Relaxed structures from a DFT study of a free-standing (011) film of 8 cation layers cut from polar orthorhombic (Pca21) ZrO2; polar axis c, at -3% biaxial strain, bare, faces named by its polarization as cut

They can include metastable forms, forms that only their symmetry keeps from distorting, and reference structures, such as a clean host or a free molecule. Many lattices were held, and may come from another functional. Learned potentials proposed many of the starting structures, and made any amorphous part.

A bulk crystal (ZrO2), relaxed in r2SCAN+rVV10 with the lattice of the film's plane held:
{"group": "Pc", "cell": {"a": 5.077, "b": 5.115, "c": 5.073, "beta": 93.43}, "sites": [["O", "2a", 0.0758, 0.1181, 0.8855], ["O", "2a", 0.4614, 0.4855, 0.0032], ["O", "2a", 0.5416, 0.0113, 0.5036], ["O", "2a", 0.9285, 0.378, 0.3957], ["Zr", "2a", 0.2634, 0.2227, 0.2531], ["Zr", "2a", 0.7294, 0.2815, 0.7609]]}

A film (32 O and 16 Zr atoms), relaxed in r2SCAN+rVV10:
48
Lattice="5.115 0 0 0 6.9597 0 0 0 27.4" pbc="T T F"
O 2.299 1.615 7.002
O 2.299 5.095 7.002
O 4.958 1.615 7.076
O 4.958 5.094 7.076
Zr 1.131 3.355 7.391
Zr 1.131 6.835 7.391
Zr 3.64 1.614 8.628
Zr 3.64 5.094 8.628
O 2.486 3.355 8.893
O 2.486 6.835 8.893
O 5.008 3.355 9.013
O 5.008 6.834 9.013
O 4.045 1.615 10.805
O 4.045 5.095 10.805
O 1.458 1.615 10.907
O 1.458 5.094 10.907
Zr 0.381 3.355 11.121
Zr 0.381 6.835 11.121
Zr 2.857 1.614 12.508
Zr 2.857 5.094 12.508
O 1.775 3.354 12.727
O 1.775 6.834 12.727
O 4.301 3.354 12.792
O 4.301 6.834 12.792
O 3.422 1.615 14.607
O 3.422 5.095 14.607
O 0.834 1.615 14.673
O 0.834 5.095 14.673
Zr 4.866 3.355 14.892
Zr 4.866 6.835 14.892
Zr 2.227 1.614 16.279
Zr 2.227 5.094 16.279
O 1.15 3.355 16.493
O 1.15 6.835 16.493
O 3.677 3.355 16.595
O 3.677 6.835 16.595
O 2.712 1.615 18.387
O 2.712 5.095 18.387
O 0.118 1.615 18.507
O 0.118 5.095 18.507
Zr 4.079 3.355 18.772
Zr 4.079 6.835 18.772
Zr 1.472 1.614 20.009
Zr 1.472 5.094 20.009
O 2.76 3.355 20.323
O 2.76 6.835 20.323
O 0.304 3.355 20.398
O 0.304 6.834 20.398
